Relaxed structures: I41md TaAs(101) on R-3m CsICl2(11-20)

6 cells of TaAs(101) on 3 of CsICl2(11-20), with [010] along [1-100]; the film is strained by +4.7% and +0.7% in the plane and −1.6% along its normal. The learned potential PET-MAD placed the film on the substrate, for up to three pairs of terminations. DFT then relaxed up to 6 Å on each side of the interface, with the rest of the substrate held and the rest of the film rigid, and the same atoms of each slab alone.

The interface (48 As, 36 Cl, 18 Cs, 18 I and 48 Ta atoms), relaxed in r2SCAN+rVV10:
168
Lattice="-7.1444 8.1012 0 -9.1862 -8.1012 0 0 0 44.8" pbc="T T F"
Cl -10.083 -6.315 6.699
Cl -10.002 -1.8 6.702
Cl -4.559 -1.8 6.702
I -13.617 -0.004 6.656
I -8.173 -0.004 6.656
I -2.73 -0.004 6.656
Cl -11.784 1.787 6.699
Cl -6.341 1.787 6.699
Cl -6.26 6.301 6.702
Cs -7.317 -4.053 7.007
Cs -9.018 4.049 7.007
Cs -3.574 4.049 7.007
Cs -10.897 -0.004 9.891
Cs -5.453 -0.004 9.891
Cs -0.01 -0.004 9.891
I -10.042 -4.054 9.988
I -4.598 -4.054 9.988
Cl -13.585 -2.345 9.982
Cl -8.142 -2.345 9.982
Cl -2.698 -2.345 9.982
Cl -13.643 2.339 9.987
Cl -8.199 2.339 9.987
Cl -2.756 2.339 9.987
I -6.299 4.047 9.988
Cl -9.994 -6.413 13.1
Cs -7.315 -4.051 13.1
Cl -10.079 -1.688 13.1
Cl -4.636 -1.688 13.1
I -13.609 0 13.1
I -8.165 0 13.1
I -2.722 0 13.1
Cl -11.695 1.688 13.1
Cl -6.251 1.688 13.1
Cs -9.016 4.051 13.1
Cs -3.572 4.051 13.1
Cl -6.336 6.413 13.1
Cl -6.507 -5.738 16.219
I -10.037 -4.051 16.219
I -4.593 -4.051 16.219
Cl -13.566 -2.363 16.219
Cl -8.123 -2.363 16.219
Cl -2.679 -2.363 16.219
Cs -10.887 0 16.219
Cs -5.444 0 16.219
Cs 0 0 16.219
Cl -8.208 2.363 16.219
Cl -2.764 2.363 16.219
I -6.294 4.051 16.219
Cl -4.575 -1.59 19.197
Cl -11.703 1.602 19.184
I -13.625 -0.059 19.304
Cl -6.38 6.367 19.265
Cs -12.732 -4.043 19.392
Cs -7.257 -4.019 19.355
I -8.144 0.014 19.44
I -2.681 0.098 19.365
Cs -9.116 4.059 19.402
Cl -9.958 -6.292 19.513
Cl -10.014 -1.737 19.465
Cl -6.301 1.783 19.461
I -4.813 -4.122 22.205
Cs -5.296 -0.221 22.344
Cs -10.773 0.396 22.326
Cs -7.138 7.863 22.326
I -5.276 4.683 22.695
Cl -8.186 -1.395 23.217
Cl -2.686 1.495 23.358
I -8.279 -5.191 24.244
Cl -10.987 -2.802 24.447
Cl -7.325 2.352 24.433
Cl -13.263 -0.114 24.462
Cl -9.539 5.41 24.562
As -8.3 -0.684 25.828
As -5.786 -3.318 25.855
As -10.64 2.143 25.9
As -2.47 2.074 25.897
As -4.919 4.785 25.856
As -7.245 7.539 25.952
Ta -9.141 -6.161 26.597
Ta -11.601 -3.508 26.553
Ta -13.919 -0.81 26.602
Ta -8.124 1.803 26.55
Ta -10.45 4.675 26.562
Ta -5.903 -0.914 26.766
Ta -7.869 -2.731 27.403
Ta -10.31 -0.002 27.364
Ta -2.154 -0.021 27.41
Ta -12.708 2.664 27.366
Ta -4.524 2.69 27.368
Ta -6.916 5.404 27.394
As -9.803 -4.328 28.3
As -12.155 -1.656 28.303
As -3.959 -1.675 28.34
As -14.546 1.049 28.316
As -6.394 1.092 28.328
As -8.744 3.717 28.287
As -6.444 -3.859 29.246
As -8.86 -1.13 29.219
As -11.241 1.567 29.22
As -3.071 1.577 29.228
As -5.448 4.278 29.223
As -7.825 6.977 29.251
Ta -9.665 -6.642 29.705
Ta -12.056 -3.952 29.714
Ta -14.424 -1.244 29.709
Ta -6.247 -1.249 29.691
Ta -8.662 1.445 29.709
Ta -11.006 4.14 29.708
Ta -8.724 -3.422 30.532
Ta -11.109 -0.728 30.535
Ta -2.941 -0.721 30.546
Ta -13.489 1.969 30.538
Ta -5.329 1.984 30.543
Ta -7.707 4.673 30.531
As -10.514 -5.002 31.588
As -12.896 -2.302 31.588
As -4.731 -2.301 31.588
As -15.277 0.399 31.588
As -7.112 0.399 31.588
As -9.493 3.099 31.588
As -7.21 -4.488 32.423
As -9.592 -1.788 32.423
As -11.973 0.912 32.423
As -3.808 0.912 32.423
As -6.19 3.613 32.423
As -8.571 6.313 32.423
Ta -6.995 -1.895 32.903
Ta -9.377 0.805 32.903
Ta -1.211 0.805 32.903
Ta -11.758 3.506 32.903
Ta -3.593 3.506 32.903
Ta -5.974 6.206 32.903
Ta -9.43 -4.046 33.788
Ta -11.812 -1.346 33.788
Ta -3.646 -1.346 33.788
Ta -14.193 1.355 33.788
Ta -6.028 1.355 33.788
Ta -8.409 4.055 33.788
As -11.262 -5.657 34.746
As -13.643 -2.957 34.746
As -5.478 -2.957 34.746
As -16.025 -0.257 34.746
As -7.859 -0.257 34.746
As -10.241 2.444 34.746
As -7.917 -5.117 35.758
As -10.299 -2.416 35.758
As -12.68 0.284 35.758
As -4.515 0.284 35.758
As -6.896 2.985 35.758
As -9.278 5.685 35.758
Ta -7.64 -2.464 36.23
Ta -10.021 0.236 36.23
Ta -1.856 0.236 36.23
Ta -12.402 2.937 36.23
Ta -4.237 2.937 36.23
Ta -6.619 5.637 36.23
Ta -10.304 -4.823 36.846
Ta -12.685 -2.123 36.846
Ta -4.52 -2.123 36.846
Ta -15.067 0.578 36.846
Ta -6.901 0.578 36.846
Ta -9.283 3.278 36.846
As -6.114 -3.507 38.136
As -8.496 -0.807 38.136
As -10.877 1.894 38.136
As -2.712 1.894 38.136
As -5.093 4.594 38.136
As -7.475 7.295 38.136

The strained slab of I41md TaAs(101) alone (48 As and 48 Ta atoms), relaxed in r2SCAN+rVV10:
96
Lattice="-7.1444 8.1012 0 -9.1862 -8.1012 0 0 0 25.6" pbc="T T F"
As -5.894 -3.344 6.572
As -8.275 -0.644 6.572
As -10.656 2.057 6.572
As -2.49 2.057 6.573
As -4.871 4.758 6.573
As -7.253 7.458 6.573
Ta -9.287 -6.337 7.558
Ta -11.668 -3.637 7.558
Ta -14.05 -0.936 7.558
Ta -5.886 -0.938 7.558
Ta -8.268 1.763 7.558
Ta -10.649 4.463 7.558
Ta -7.879 -2.695 8.217
Ta -10.26 0.006 8.217
Ta -2.094 0.006 8.217
Ta -12.642 2.706 8.217
Ta -4.475 2.707 8.217
Ta -6.857 5.407 8.217
As -9.748 -4.343 9.149
As -12.129 -1.643 9.148
As -3.964 -1.642 9.148
As -14.511 1.058 9.148
As -6.345 1.058 9.147
As -8.726 3.759 9.147
As -6.471 -3.854 10.081
As -8.853 -1.154 10.081
As -11.234 1.547 10.081
As -3.069 1.547 10.081
As -5.451 4.247 10.081
As -7.832 6.948 10.081
Ta -9.651 -6.658 10.517
Ta -12.032 -3.957 10.517
Ta -14.414 -1.257 10.517
Ta -6.248 -1.257 10.517
Ta -8.629 1.444 10.517
Ta -11.011 4.144 10.517
Ta -8.726 -3.442 11.383
Ta -11.108 -0.742 11.383
Ta -2.943 -0.742 11.383
Ta -13.489 1.959 11.383
Ta -5.324 1.958 11.383
Ta -7.706 4.659 11.383
As -10.516 -5.021 12.429
As -12.898 -2.321 12.429
As -4.732 -2.321 12.429
As -15.279 0.379 12.429
As -7.114 0.379 12.429
As -9.495 3.08 12.429
As -7.213 -4.508 13.264
As -9.594 -1.807 13.264
As -11.975 0.893 13.264
As -3.81 0.893 13.264
As -6.192 3.593 13.264
As -8.573 6.294 13.264
Ta -6.997 -1.915 13.744
Ta -9.379 0.786 13.744
Ta -1.213 0.786 13.744
Ta -11.76 3.486 13.744
Ta -3.595 3.486 13.744
Ta -5.976 6.187 13.744
Ta -9.432 -4.065 14.629
Ta -11.814 -1.365 14.629
Ta -3.648 -1.365 14.629
Ta -14.195 1.335 14.629
Ta -6.03 1.335 14.629
Ta -8.411 4.036 14.629
As -11.264 -5.677 15.587
As -13.645 -2.976 15.587
As -5.48 -2.976 15.587
As -16.027 -0.276 15.587
As -7.861 -0.276 15.587
As -10.243 2.424 15.587
As -7.919 -5.136 16.599
As -10.301 -2.436 16.599
As -12.682 0.265 16.599
As -4.517 0.265 16.599
As -6.898 2.965 16.599
As -9.28 5.666 16.599
Ta -7.642 -2.484 17.071
Ta -10.023 0.217 17.071
Ta -1.858 0.217 17.071
Ta -12.404 2.917 17.071
Ta -4.239 2.917 17.071
Ta -6.621 5.618 17.071
Ta -10.306 -4.843 17.687
Ta -12.687 -2.142 17.687
Ta -4.522 -2.142 17.687
Ta -15.069 0.558 17.687
Ta -6.903 0.558 17.687
Ta -9.285 3.259 17.687
As -6.116 -3.526 18.977
As -8.498 -0.826 18.977
As -10.879 1.874 18.977
As -2.714 1.874 18.977
As -5.095 4.575 18.977
As -7.477 7.275 18.977

The interface (48 As, 36 Cl, 18 Cs, 18 I and 48 Ta atoms), relaxed in r2SCAN+rVV10:
168
Lattice="-7.1444 8.1012 0 -9.1862 -8.1012 0 0 0 44.8" pbc="T T F"
Cl -10.083 -6.315 7.208
Cl -10.002 -1.8 7.211
Cl -4.559 -1.8 7.211
I -13.617 -0.004 7.165
I -8.173 -0.004 7.165
I -2.73 -0.004 7.165
Cl -11.784 1.787 7.208
Cl -6.341 1.787 7.208
Cl -6.26 6.301 7.211
Cs -7.317 -4.053 7.516
Cs -9.018 4.049 7.516
Cs -3.574 4.049 7.516
Cs -10.897 -0.004 10.4
Cs -5.453 -0.004 10.4
Cs -0.01 -0.004 10.4
I -10.042 -4.054 10.497
I -4.598 -4.054 10.497
Cl -13.585 -2.345 10.49
Cl -8.142 -2.345 10.49
Cl -2.698 -2.345 10.49
Cl -13.643 2.339 10.496
Cl -8.199 2.339 10.496
Cl -2.756 2.339 10.496
I -6.299 4.047 10.497
Cl -9.994 -6.413 13.61
Cs -7.315 -4.051 13.61
Cl -10.079 -1.688 13.61
Cl -4.636 -1.688 13.61
I -13.609 0 13.61
I -8.165 0 13.61
I -2.722 0 13.61
Cl -11.695 1.688 13.61
Cl -6.251 1.688 13.61
Cs -9.016 4.051 13.61
Cs -3.572 4.051 13.61
Cl -6.336 6.413 13.61
Cl -6.507 -5.738 16.728
I -10.037 -4.051 16.728
I -4.593 -4.051 16.728
Cl -13.566 -2.363 16.728
Cl -8.123 -2.363 16.728
Cl -2.679 -2.363 16.728
Cs -10.887 0 16.728
Cs -5.444 0 16.728
Cs 0 0 16.728
Cl -8.208 2.363 16.728
Cl -2.764 2.363 16.728
I -6.294 4.051 16.728
Cl -4.601 -1.659 19.788
I -13.604 -0.001 19.839
I -8.181 -0.029 19.822
I -2.7 0.046 19.831
Cl -6.287 1.687 19.753
Cl -6.34 6.41 19.803
Cl -9.981 -6.347 19.875
Cs -7.265 -4.032 19.884
Cl -10.078 -1.741 19.906
Cl -11.687 1.685 19.862
Cs -3.603 4.047 19.861
Cs -9.03 4.063 19.853
Cs -5.426 0.077 22.737
Cl -8.257 2.288 22.833
Cs -7.144 8.007 22.833
Cl -13.632 -2.411 22.932
Cl -2.736 -2.269 22.939
I -4.62 -3.997 23.03
Cs -10.924 0.073 22.96
Cl -13.636 2.36 23.015
I -6.352 3.986 22.975
I -9.975 -3.971 23.076
Cl -8.167 -2.188 23.127
Cl -2.601 2.341 23.076
As -4.446 -1.345 26.046
As -6.83 1.346 26.048
As -7.865 -6.762 26.06
As -12.645 -1.344 26.073
As -9.208 4.053 26.062
As -10.286 -4.08 26.163
As -6.917 -3.524 26.724
As -9.3 -0.809 26.709
As -1.144 -0.831 26.699
As -11.682 1.871 26.715
As -3.536 1.867 26.741
As -5.915 4.572 26.753
Ta -4.351 -3.657 27.345
Ta -10.147 -6.397 27.382
Ta -12.565 -3.652 27.373
Ta -14.904 -0.968 27.383
Ta -6.718 -0.951 27.363
Ta -9.115 1.746 27.365
Ta -6.752 -5.777 28.084
Ta -9.094 -3.038 28.101
Ta -11.503 -0.36 28.102
Ta -3.356 -0.371 28.097
Ta -5.738 2.319 28.1
Ta -8.113 5.029 28.1
As -8.556 -7.375 29.233
As -10.939 -4.663 29.221
As -13.325 -1.959 29.235
As -5.157 -1.97 29.226
As -7.541 0.727 29.231
As -9.926 3.434 29.224
As -7.631 -4.157 30.039
As -10.017 -1.448 30.041
As -1.854 -1.449 30.036
As -4.233 1.249 30.044
As -12.4 1.252 30.038
As -6.617 3.946 30.044
Ta -5.04 -4.267 30.569
Ta -7.425 -1.571 30.568
Ta -9.807 1.136 30.567
Ta -1.637 1.139 30.566
Ta -4.018 3.836 30.567
Ta -6.404 6.533 30.571
Ta -7.488 -6.418 31.401
Ta -9.869 -3.718 31.401
Ta -12.251 -1.017 31.401
Ta -4.085 -1.017 31.401
Ta -6.467 1.683 31.401
Ta -8.848 4.384 31.401
As -5.892 -2.622 32.456
As -8.274 0.078 32.456
As -0.108 0.078 32.456
As -10.655 2.779 32.456
As -2.49 2.779 32.456
As -4.871 5.479 32.456
As -8.432 -4.857 33.299
As -10.814 -2.157 33.299
As -2.649 -2.157 33.299
As -13.195 0.544 33.299
As -5.03 0.544 33.299
As -7.411 3.244 33.299
Ta -5.808 -4.944 33.715
Ta -8.19 -2.244 33.715
Ta -10.571 0.457 33.715
Ta -2.406 0.457 33.715
Ta -4.787 3.157 33.715
Ta -7.169 5.857 33.715
Ta -8.23 -7.079 34.71
Ta -10.611 -4.378 34.71
Ta -12.993 -1.678 34.71
Ta -4.828 -1.678 34.71
Ta -7.209 1.023 34.71
Ta -9.59 3.723 34.71
As -6.693 -3.324 35.495
As -9.075 -0.623 35.495
As -0.909 -0.623 35.495
As -11.456 2.077 35.495
As -3.291 2.077 35.495
As -5.672 4.777 35.495
As -9.117 -5.458 36.758
As -11.498 -2.758 36.758
As -3.333 -2.758 36.758
As -13.88 -0.058 36.758
As -5.715 -0.058 36.758
As -8.096 2.643 36.758
Ta -6.355 -5.427 36.983
Ta -8.736 -2.727 36.983
Ta -11.118 -0.026 36.983
Ta -2.953 -0.026 36.983
Ta -5.334 2.674 36.983
Ta -7.716 5.375 36.983
Ta -5.918 -2.63 37.663
Ta -8.299 0.07 37.663
Ta -0.134 0.07 37.663
Ta -10.68 2.77 37.663
Ta -2.515 2.77 37.663
Ta -4.897 5.471 37.663

The strained slab of I41md TaAs(101) alone (48 As and 48 Ta atoms), relaxed in r2SCAN+rVV10:
96
Lattice="-7.1444 8.1012 0 -9.1862 -8.1012 0 0 0 25.6" pbc="T T F"
As -7.83 -6.724 7.014
As -10.211 -4.024 7.014
As -12.593 -1.323 7.014
As -4.427 -1.323 7.014
As -6.809 1.377 7.014
As -9.19 4.078 7.014
As -6.891 -3.496 7.721
As -9.273 -0.796 7.721
As -1.108 -0.796 7.72
As -11.654 1.905 7.721
As -3.489 1.905 7.72
As -5.871 4.605 7.72
Ta -10.108 -6.333 8.34
Ta -12.49 -3.632 8.34
Ta -4.324 -3.632 8.34
Ta -14.871 -0.932 8.34
Ta -6.705 -0.932 8.34
Ta -9.087 1.769 8.34
Ta -6.731 -5.755 9.06
Ta -9.113 -3.054 9.06
Ta -11.494 -0.354 9.06
Ta -3.329 -0.354 9.06
Ta -5.71 2.347 9.06
Ta -8.092 5.047 9.06
As -8.535 -7.346 10.203
As -10.916 -4.645 10.203
As -13.298 -1.945 10.203
As -5.132 -1.945 10.203
As -7.514 0.756 10.203
As -9.895 3.456 10.203
As -7.613 -4.132 11.012
As -9.994 -1.431 11.012
As -1.829 -1.431 11.012
As -12.376 1.269 11.012
As -4.21 1.269 11.012
As -6.592 3.969 11.012
Ta -5.019 -4.246 11.542
Ta -7.4 -1.546 11.542
Ta -9.782 1.154 11.542
Ta -1.616 1.154 11.542
Ta -3.998 3.855 11.542
Ta -6.379 6.555 11.543
Ta -7.46 -6.393 12.375
Ta -9.841 -3.693 12.375
Ta -12.223 -0.993 12.375
Ta -4.057 -0.993 12.375
Ta -6.439 1.708 12.375
Ta -8.82 4.408 12.375
As -9.267 -7.998 13.43
As -11.648 -5.298 13.43
As -14.03 -2.597 13.43
As -5.864 -2.597 13.43
As -8.246 0.103 13.43
As -10.627 2.804 13.43
As -8.404 -4.832 14.273
As -10.786 -2.132 14.273
As -2.62 -2.132 14.273
As -13.167 0.568 14.273
As -5.002 0.568 14.273
As -7.383 3.269 14.273
Ta -5.78 -4.92 14.69
Ta -8.162 -2.219 14.69
Ta -10.543 0.481 14.69
Ta -2.378 0.481 14.69
Ta -4.759 3.182 14.69
Ta -7.141 5.882 14.69
Ta -8.202 -7.054 15.685
Ta -10.583 -4.354 15.685
Ta -12.965 -1.653 15.685
Ta -4.8 -1.653 15.685
Ta -7.181 1.047 15.685
Ta -9.562 3.748 15.685
As -6.665 -3.299 16.469
As -9.047 -0.599 16.469
As -0.881 -0.599 16.469
As -11.428 2.102 16.469
As -3.263 2.102 16.469
As -5.644 4.802 16.469
As -9.089 -5.434 17.732
As -11.47 -2.733 17.732
As -3.305 -2.733 17.732
As -13.852 -0.033 17.732
As -5.686 -0.033 17.732
As -8.068 2.668 17.732
Ta -6.327 -5.402 17.957
Ta -8.709 -2.702 17.957
Ta -11.09 -0.001 17.957
Ta -2.925 -0.001 17.957
Ta -5.306 2.699 17.957
Ta -7.688 5.399 17.957
Ta -5.889 -2.606 18.637
Ta -8.271 0.095 18.637
Ta -0.106 0.095 18.637
Ta -10.652 2.795 18.637
Ta -2.487 2.795 18.637
Ta -4.869 5.496 18.637
